Relaxed structures from a DFT study of the asymmetric 21.8° grain boundary (1 -5 3)/(1 -17 5) (Σ21) in fluorite NiSi2

They can include metastable forms and reference structures, such as a clean host or a free molecule. Learned potentials proposed many of the starting structures, and made any amorphous part.

A form of the boundary (103 Ni and 206 Si atoms), relaxed in r2SCAN:
309
Lattice="10.0765 0 0.0035 5.0382 12.7742 -0.0051 4.4802 -1.6348 32.0293" pbc="T T T"
Ni 5.038 0 0
Ni 10.071 4.277 0.047
Si 2.161 3.433 0.217
Si 7.195 7.659 0.226
Si 12.218 11.915 0.245
Si 6.494 10.196 0.619
Si 6.447 1.704 0.714
Si 11.498 5.982 0.724
Ni 8.602 0.857 0.939
Ni 3.576 5.128 0.93
Ni 8.653 9.357 0.875
Si 0.705 0.021 1.086
Si 10.785 8.491 1.125
Si 5.728 4.243 1.182
Si 10.058 2.554 1.599
Si 5.033 6.819 1.56
Si 10.058 11.07 1.612
Ni 2.142 1.72 1.76
Ni 7.18 5.948 1.798
Ni 12.195 10.181 1.806
Si 4.3 9.369 1.99
Si 4.299 0.847 2.066
Si 9.335 5.122 2.079
Si 3.572 3.407 2.524
Si 8.593 7.668 2.504
Si 13.624 11.882 2.469
Ni 5.747 11.073 2.587
Ni 5.707 2.525 2.791
Ni 10.753 6.837 2.79
Si 7.874 10.216 2.927
Si 7.858 1.691 3.005
Si 2.851 5.966 2.99
Si 2.141 -0.006 3.313
Si 7.18 4.224 3.391
Ni 4.279 7.689 3.529
Si 12.163 8.56 3.466
Ni 9.352 3.405 3.61
Ni 9.279 11.924 3.614
Si 11.503 2.569 3.827
Si 6.423 6.783 3.859
Si 11.439 11.068 3.885
Si 5.632 9.457 4.319
Si 10.762 5.117 4.391
Ni 7.871 -0.079 4.462
Si 5.716 0.819 4.534
Ni 7.805 8.54 4.49
Ni 2.841 4.248 4.567
Si 15.089 11.995 4.565
Si 4.984 3.318 4.908
Si 10.007 7.724 4.852
Si 9.344 1.583 5.079
Si 4.34 5.992 5.157
Si 9.28 10.217 5.22
Ni 1.444 0.818 5.288
Ni 6.462 5.044 5.355
Si 13.558 8.589 5.534
Ni 11.413 9.453 5.535
Si 3.524 -0.121 5.727
Si 8.643 4.34 5.666
Si 2.702 2.515 6.117
Si 7.876 6.701 6.091
Ni 14.571 10.531 6.095
Ni 10.059 6.054 6.375
Ni 4.784 1.623 6.601
Si 12.217 5.226 6.623
Si 7.267 8.839 6.779
Si 6.319 11.919 6.827
Ni 13.643 6.959 7.005
Si 8.901 2.541 7.109
Si 11.534 7.75 7.182
Si 5.889 3.753 7.251
Ni 8.47 10.813 7.272
Si 12.929 11.582 7.307
Si 5.02 8.792 7.501
Si 6.79 0.999 7.569
Ni 11.115 1.917 7.687
Si 10.751 10.147 7.831
Si 4.278 5.221 8.189
Si 4.49 -0.19 8.269
Ni 15.048 11.082 8.444
Si 3.205 1.875 8.556
Si 11.777 3.959 8.64
Si 9.857 6.319 8.678
Ni 7.426 2.944 8.759
Si 8.606 8.746 8.827
Ni 4.617 7.314 9.171
Si 7.202 10.919 9.198
Ni 11.55 11.992 9.198
Si 10.883 0.301 9.276
Si 9.639 2.585 9.416
Ni 10.783 8.324 9.511
Si 8.024 4.971 9.603
Ni 3.697 3.708 9.791
Si 6.728 7.073 9.781
Si 15.2 9.382 9.954
Si 13.683 11.713 10.06
Ni 2.994 0.082 10.168
Si 7.29 1.195 10.206
Si 5.896 3.428 10.405
Ni 10.274 4.616 10.351
Si 13.007 7.983 10.538
Si 4.48 5.673 10.667
Si 11.589 10.223 10.668
Ni 7.347 9.155 10.751
Si 5.143 -0.25 10.946
Ni 9.463 0.917 11.05
Si 3.708 2.003 11.218
Si 10.937 6.641 11.228
Si 12.331 4.333 11.357
Ni 6.647 5.395 11.484
Si 9.517 8.854 11.459
Ni 13.725 9.99 11.652
Si 8.061 11.128 11.706
Si 11.616 0.643 11.863
Ni 5.878 1.691 12.005
Si 10.21 2.911 11.991
Si 8.818 5.129 12.136
Ni 13.025 6.336 12.306
Si 7.33 7.432 12.304
Si 5.844 9.699 12.432
Ni 10.224 10.804 12.522
Si 14.483 11.964 12.595
Si 8.039 1.453 12.783
Ni 12.308 2.599 12.942
Si 6.599 3.684 12.96
Si 5.136 6.016 13.106
Ni 9.522 7.143 13.07
Si 13.761 8.297 13.214
Si 12.34 10.537 13.391
Ni 16.646 11.688 13.419
Si 5.875 -0.004 13.537
Si 4.412 2.296 13.697
Ni 8.779 3.431 13.757
Si 13.024 4.602 13.859
Si 11.609 6.853 14.024
Ni 5.861 8.016 14.036
Si 10.199 9.114 14.092
Si 8.741 11.386 14.227
Ni 8.038 -0.254 14.37
Si 12.31 0.879 14.465
Si 10.887 3.144 14.654
Ni 5.11 4.287 14.667
Si 9.482 5.436 14.685
Si 8.036 7.7 14.813
Ni 12.332 8.837 14.998
Si 6.565 9.99 15.016
Si 10.181 -0.534 15.186
Ni 4.4 0.573 15.255
Si 8.752 1.727 15.337
Si 7.289 3.998 15.464
Ni 11.589 5.13 15.629
Si 5.848 6.285 15.613
Si 14.499 8.554 15.779
Ni 8.728 9.691 15.797
Si 13.047 10.821 15.947
Si 6.559 0.301 16.08
Ni 10.878 1.431 16.23
Si 5.107 2.568 16.248
Si 13.758 4.837 16.414
Ni 8.017 5.992 16.398
Si 12.317 7.124 16.563
Si 10.854 9.396 16.69
Ni 15.206 10.549 16.772
Si 9.425 11.656 16.841
Si 13.041 1.132 17.011
Ni 7.274 2.285 17.029
Si 11.57 3.422 17.214
Si 10.124 5.686 17.342
Ni 14.496 6.836 17.36
Si 8.719 7.978 17.373
Si 7.296 10.243 17.562
Ni 11.568 11.376 17.657
Si 10.865 -0.264 17.799
Si 9.407 2.008 17.935
Ni 13.745 3.106 17.991
Si 7.997 4.269 18.003
Si 6.582 6.521 18.168
Ni 10.827 7.692 18.27
Si 15.194 8.826 18.33
Si 13.731 11.126 18.49
Ni 2.96 -0.566 18.608
Si 7.266 0.585 18.636
Si 5.845 2.825 18.813
Si 14.47 5.106 18.921
Ni 10.084 3.979 18.957
Si 13.007 7.438 19.067
Ni 7.298 8.523 19.085
Si 11.567 9.669 19.244
Si 5.123 -0.841 19.432
Ni 9.382 0.318 19.505
Si 13.762 1.423 19.594
Si 12.276 3.69 19.723
Ni 6.581 4.786 19.721
Si 10.788 5.994 19.891
Si 9.396 8.211 20.036
Ni 13.728 9.431 20.022
Si 7.99 10.479 20.164
Si 11.545 -0.006 20.321
Ni 5.881 1.133 20.374
Ni 12.959 5.727 20.543
Si 10.089 2.268 20.568
Si 7.275 6.789 20.67
Si 8.669 4.481 20.799
Si 15.898 9.12 20.809
Ni 10.143 10.206 20.977
Si 14.463 11.372 21.081
Ni 12.259 1.967 21.276
Si 8.017 0.899 21.359
Si 15.126 5.45 21.36
Si 6.599 3.14 21.489
Si 13.71 7.694 21.622
Ni 9.332 6.506 21.676
Si 12.316 9.927 21.821
Ni 16.612 11.04 21.858
Si 5.923 -0.591 21.967
Si 4.406 1.74 22.073
Si 12.878 4.049 22.246
Ni 15.909 7.414 22.236
Si 11.582 6.152 22.424
Ni 8.823 2.798 22.516
Si 9.967 8.538 22.611
Ni 8.056 -0.87 22.829
Si 12.404 0.203 22.829
Si 8.723 10.822 22.75
Ni 14.989 3.809 22.856
Si 11 2.376 23.2
Si 9.749 4.804 23.349
Ni 12.18 8.179 23.268
Si 7.829 7.163 23.387
Si 16.401 9.247 23.471
Ni 4.558 0.04 23.583
Si 15.328 5.902 23.838
Si 15.116 11.312 23.758
Si 8.855 0.975 24.196
Ni 8.491 9.205 24.34
Si 14.586 2.331 24.526
Si 12.816 10.123 24.458
Si 6.677 -0.459 24.72
Ni 11.136 0.309 24.755
Si 8.072 3.373 24.845
Si 13.717 7.369 24.776
Si 10.705 8.581 24.917
Ni 5.963 4.163 25.022
Si 13.287 -0.797 25.2
Si 12.339 2.284 25.248
Si 7.389 5.897 25.404
Ni 14.822 9.5 25.426
Ni 9.547 5.068 25.652
Ni 5.035 0.591 25.932
Si 11.73 4.421 25.936
Si 16.904 8.607 25.909
Si 16.082 11.243 26.3
Si 10.963 6.783 26.361
Ni 8.193 1.669 26.492
Si 6.048 2.533 26.492
Ni 13.144 6.078 26.672
Ni 18.162 10.305 26.739
Si 10.326 0.905 26.807
Si 15.266 5.13 26.87
Si 10.262 9.539 26.948
Si 14.622 7.804 27.119
Si 9.599 3.398 27.175
Si 4.517 -0.873 27.462
Ni 11.801 2.583 27.537
Ni 16.765 6.874 27.46
Si 13.89 10.304 27.493
Si 8.844 6.005 27.636
Ni 11.735 11.201 27.565
Si 13.974 1.666 27.708
Si 8.167 0.054 28.142
Si 13.183 4.34 28.168
Si 8.103 8.554 28.2
Ni 10.327 -0.801 28.413
Ni 10.254 7.717 28.417
Ni 15.327 3.433 28.498
Si 7.443 2.562 28.561
Si 12.426 6.899 28.636
Si 17.465 11.128 28.714
Si 6.679 5.156 29.033
Si 11.748 9.432 29.022
Si 11.732 0.906 29.1
Ni 8.853 4.285 29.237
Ni 13.899 8.597 29.236
Ni 13.859 0.049 29.44
Si 11.013 3.454 29.523
Si 16.034 7.715 29.503
Si 5.982 -0.759 29.558
Si 10.271 6 29.947
Si 15.306 1.753 30.037
Si 15.307 10.276 29.961
Ni 7.411 0.942 30.221
Ni 12.426 5.174 30.229
Ni 17.464 9.402 30.266
Si 9.548 0.052 30.415
Si 9.548 8.568 30.428
Si 14.573 4.303 30.467
Si 13.878 6.88 30.845
Si 8.821 2.632 30.902
Si 18.901 11.102 30.941
Ni 16.03 5.994 31.097
Ni 11.004 10.265 31.088
Ni 10.953 1.765 31.152
Si 8.108 5.14 31.303
Si 13.159 9.419 31.313
Si 13.112 0.927 31.408
Si 7.388 -0.793 31.782
Si 12.411 3.463 31.801
Si 17.445 7.69 31.81
Ni 9.535 6.845 31.98

A form of the boundary (103 Ni and 206 Si atoms), relaxed in r2SCAN:
309
Lattice="10.0765 0 -0.0076 5.0382 12.7742 -0.0031 4.5078 -1.6047 31.9502" pbc="T T T"
Ni 10.066 4.286 0.038
Si 2.159 3.439 0.2
Si 7.199 7.653 0.22
Si 12.216 11.917 0.239
Si 6.497 10.187 0.603
Si 6.443 1.713 0.704
Si 11.498 5.982 0.715
Ni 8.597 0.866 0.934
Ni 3.58 5.127 0.906
Ni 8.654 9.351 0.869
Si 0.702 0.026 1.065
Si 10.781 8.487 1.123
Si 5.729 4.25 1.167
Si 10.058 2.562 1.584
Si 5.046 6.811 1.559
Si 10.057 11.066 1.594
Ni 2.141 1.722 1.74
Ni 7.181 5.942 1.793
Ni 12.191 10.177 1.799
Si 4.299 9.367 1.973
Si 4.3 0.854 2.051
Si 9.334 5.131 2.071
Si 3.566 3.415 2.505
Si 8.592 7.658 2.521
Si 13.619 11.882 2.452
Ni 5.741 11.079 2.555
Ni 5.703 2.54 2.776
Ni 10.763 6.836 2.783
Si 7.873 10.225 2.907
Si 7.852 1.703 2.998
Si 2.857 5.967 2.965
Si 2.143 -0.012 3.285
Si 7.176 4.241 3.407
Ni 4.28 7.687 3.502
Si 12.154 8.557 3.468
Ni 9.359 3.409 3.596
Ni 9.288 11.931 3.591
Si 11.502 2.557 3.812
Si 6.458 6.787 3.917
Si 11.44 11.07 3.865
Si 5.656 9.442 4.285
Ni 7.863 -0.078 4.444
Si 10.744 5.145 4.401
Si 5.709 0.821 4.505
Ni 2.826 4.251 4.544
Ni 7.826 8.579 4.468
Si 15.081 11.98 4.535
Si 4.964 3.302 4.891
Si 9.991 7.725 4.87
Si 9.361 1.563 5.047
Si 4.35 5.997 5.131
Si 9.298 10.209 5.193
Ni 1.451 0.788 5.269
Ni 6.441 5.008 5.396
Si 13.58 8.574 5.498
Ni 11.452 9.49 5.544
Si 8.651 4.37 5.613
Si 3.51 -0.182 5.717
Si 2.694 2.508 6.082
Ni 14.595 10.498 6.056
Ni 10.043 6.057 6.413
Ni 4.751 1.567 6.582
Si 12.214 5.226 6.59
Si 7.328 8.501 6.724
Si 6.34 11.838 6.767
Si 8.889 2.543 7.045
Si 7.746 6.176 7.037
Ni 13.633 6.957 6.971
Si 5.81 3.696 7.247
Si 11.539 7.753 7.171
Si 12.91 11.534 7.235
Ni 8.487 10.706 7.277
Si 5.076 8.755 7.443
Si 6.794 0.966 7.487
Ni 11.101 1.934 7.648
Si 10.772 10.148 7.82
Si 4.476 -0.235 8.236
Si 4.226 5.215 8.158
Ni 15.053 11.067 8.392
Si 3.188 1.864 8.521
Si 11.758 3.96 8.601
Ni 7.409 2.917 8.693
Si 9.931 6.404 8.696
Si 8.612 8.76 8.822
Ni 4.574 7.324 9.134
Si 10.881 0.3 9.218
Si 7.192 10.919 9.161
Ni 11.563 12.013 9.154
Si 9.618 2.592 9.359
Si 7.972 5.048 9.376
Ni 10.81 8.38 9.516
Si 6.688 7.153 9.732
Ni 3.67 3.705 9.76
Si 15.186 9.388 9.915
Si 13.695 11.724 10.011
Ni 2.993 0.082 10.114
Si 7.292 1.204 10.162
Si 5.885 3.433 10.336
Ni 10.212 4.661 10.26
Si 13.002 8.014 10.522
Si 4.454 5.675 10.617
Si 11.6 10.266 10.65
Ni 7.329 9.182 10.73
Si 5.143 -0.232 10.897
Ni 9.468 0.932 10.999
Si 3.699 2.002 11.175
Si 10.927 6.663 11.202
Si 12.287 4.361 11.294
Ni 6.661 5.428 11.345
Si 9.507 8.89 11.431
Ni 13.73 10.016 11.622
Si 8.055 11.151 11.671
Si 11.614 0.656 11.812
Si 10.183 2.943 11.923
Ni 5.873 1.709 11.956
Si 8.803 5.156 12.081
Ni 13.008 6.349 12.258
Si 7.326 7.447 12.258
Si 5.834 9.721 12.408
Ni 10.22 10.837 12.488
Si 14.484 11.99 12.555
Si 8.035 1.472 12.732
Ni 12.286 2.628 12.878
Si 6.603 3.722 12.868
Si 5.138 6.033 13.022
Ni 9.515 7.168 13.027
Si 13.754 8.31 13.17
Si 12.338 10.563 13.353
Ni 16.645 11.712 13.381
Si 5.872 0.027 13.501
Si 4.4 2.326 13.64
Ni 8.767 3.453 13.704
Si 13.017 4.62 13.81
Si 11.603 6.877 13.982
Ni 5.852 8.015 13.994
Si 10.197 9.136 14.052
Si 8.737 11.416 14.191
Ni 8.037 -0.229 14.33
Si 12.299 0.911 14.413
Si 10.877 3.169 14.602
Ni 5.119 4.32 14.591
Si 9.473 5.459 14.634
Si 8.032 7.721 14.769
Ni 12.333 8.858 14.951
Si 6.561 10.002 14.965
Si 10.181 -0.511 15.145
Ni 4.387 0.612 15.211
Si 8.746 1.756 15.29
Si 7.286 4.025 15.409
Ni 11.582 5.154 15.579
Si 5.839 6.302 15.58
Si 14.493 8.564 15.743
Ni 8.724 9.712 15.75
Si 13.048 10.841 15.901
Si 6.574 0.329 16.039
Ni 10.899 1.458 16.19
Si 5.129 2.606 16.196
Si 13.783 4.867 16.36
Ni 8.041 6.015 16.36
Si 12.336 7.145 16.531
Si 10.876 9.413 16.65
Ni 15.235 10.558 16.729
Si 9.442 11.68 16.794
Si 13.061 1.167 16.974
Ni 7.29 2.312 16.988
Si 11.59 3.448 17.17
Si 10.149 5.711 17.306
Ni 14.504 6.849 17.349
Si 8.746 8.001 17.337
Si 7.323 10.259 17.526
Ni 11.585 11.398 17.61
Si 10.886 -0.246 17.749
Si 9.425 2.034 17.888
Ni 13.771 3.154 17.946
Si 8.019 4.293 17.957
Si 6.605 6.549 18.129
Ni 10.855 7.716 18.235
Si 15.222 8.844 18.3
Si 13.751 11.142 18.438
Ni 2.977 -0.543 18.559
Si 7.284 0.606 18.586
Si 5.869 2.859 18.77
Ni 10.108 4.001 18.912
Si 14.484 5.136 18.918
Si 13.019 7.447 19.071
Ni 7.337 8.542 19.062
Si 11.588 9.698 19.207
Si 5.138 -0.821 19.384
Ni 9.402 0.333 19.451
Si 13.788 1.449 19.532
Si 12.297 3.722 19.681
Ni 6.614 4.821 19.682
Si 10.819 6.013 19.858
Si 9.439 8.226 20.016
Ni 13.75 9.46 19.984
Si 8.009 10.513 20.127
Si 11.567 0.018 20.269
Ni 5.892 1.154 20.317
Si 10.116 2.279 20.509
Ni 12.961 5.741 20.595
Si 7.335 6.808 20.646
Si 8.696 4.506 20.738
Si 15.923 9.167 20.765
Ni 10.155 10.237 20.941
Si 14.48 11.401 21.042
Ni 12.294 1.988 21.21
Si 8.023 0.904 21.29
Si 15.168 5.494 21.322
Si 6.62 3.155 21.417
Si 13.737 7.737 21.603
Ni 9.41 6.509 21.68
Si 12.33 9.966 21.777
Ni 16.629 11.088 21.825
Si 5.927 -0.555 21.928
Si 4.437 1.782 22.025
Si 12.935 4.017 22.207
Ni 15.953 7.464 22.18
Ni 8.813 2.79 22.424
Si 11.651 6.122 22.564
Si 10.005 8.577 22.58
Si 8.742 10.869 22.722
Ni 8.059 -0.843 22.786
Si 12.431 0.25 22.778
Ni 15.049 3.845 22.805
Si 11.01 2.41 23.118
Si 9.691 4.766 23.243
Ni 12.214 8.252 23.246
Si 7.865 7.21 23.339
Si 16.435 9.305 23.418
Ni 4.57 0.103 23.547
Si 15.147 11.405 23.703
Si 15.397 5.954 23.782
Si 8.851 1.022 24.119
Ni 8.521 9.236 24.291
Si 14.546 2.415 24.497
Si 12.829 10.204 24.452
Si 6.713 -0.365 24.704
Ni 11.136 0.464 24.663
Si 13.813 7.473 24.692
Si 8.083 3.416 24.769
Si 11.876 4.994 24.902
Si 10.733 8.626 24.895
Ni 5.99 4.213 24.968
Si 13.283 -0.668 25.173
Si 12.294 2.668 25.216
Si 7.409 5.944 25.35
Ni 14.872 9.602 25.358
Ni 9.579 5.112 25.527
Ni 5.028 0.672 25.884
Si 16.929 8.661 25.857
Si 16.112 11.352 26.222
Si 10.972 6.8 26.327
Ni 8.171 1.679 26.396
Si 6.042 2.596 26.442
Ni 13.182 6.161 26.543
Si 10.324 0.96 26.747
Ni 18.172 10.381 26.67
Si 15.272 5.173 26.809
Si 10.261 9.607 26.892
Si 14.658 7.867 27.048
Si 9.631 3.445 27.069
Si 4.541 -0.811 27.404
Ni 16.797 6.918 27.395
Si 13.914 10.349 27.435
Ni 11.797 2.59 27.472
Si 8.879 6.024 27.539
Ni 11.759 11.248 27.495
Si 13.967 1.727 27.654
Si 13.164 4.383 28.023
Si 8.183 0.1 28.074
Si 8.12 8.612 28.128
Ni 10.334 -0.762 28.348
Ni 10.263 7.761 28.343
Ni 15.342 3.483 28.438
Si 7.468 2.613 28.472
Si 12.446 6.928 28.533
Si 17.48 11.181 28.655
Si 11.771 9.466 28.942
Si 11.75 0.945 29.033
Si 16.766 5.203 28.975
Ni 8.86 4.334 29.156
Ni 13.919 8.63 29.164
Ni 13.882 0.09 29.384
Si 11.031 3.512 29.419
Si 16.056 7.754 29.435
Si 6.003 -0.713 29.487
Si 10.288 6.038 29.868
Si 15.322 10.315 29.888
Si 15.323 1.803 29.966
Ni 7.431 0.992 30.141
Ni 12.442 5.227 30.146
Ni 17.481 9.448 30.199
Si 9.565 0.104 30.345
Si 14.577 4.359 30.381
Si 9.565 8.608 30.355
Si 8.841 2.682 30.817
Si 13.894 6.919 30.772
Si 18.92 11.143 30.874
Ni 16.043 6.042 31.034
Ni 11.026 10.303 31.005
Ni 10.969 1.818 31.07
Si 8.124 5.187 31.224
Si 13.179 9.457 31.236
Si 13.125 0.983 31.336
Si 7.406 -0.747 31.7
Si 12.424 3.517 31.719
Si 17.464 7.731 31.74
Ni 9.546 -1.605 31.943
Ni 9.556 6.883 31.902
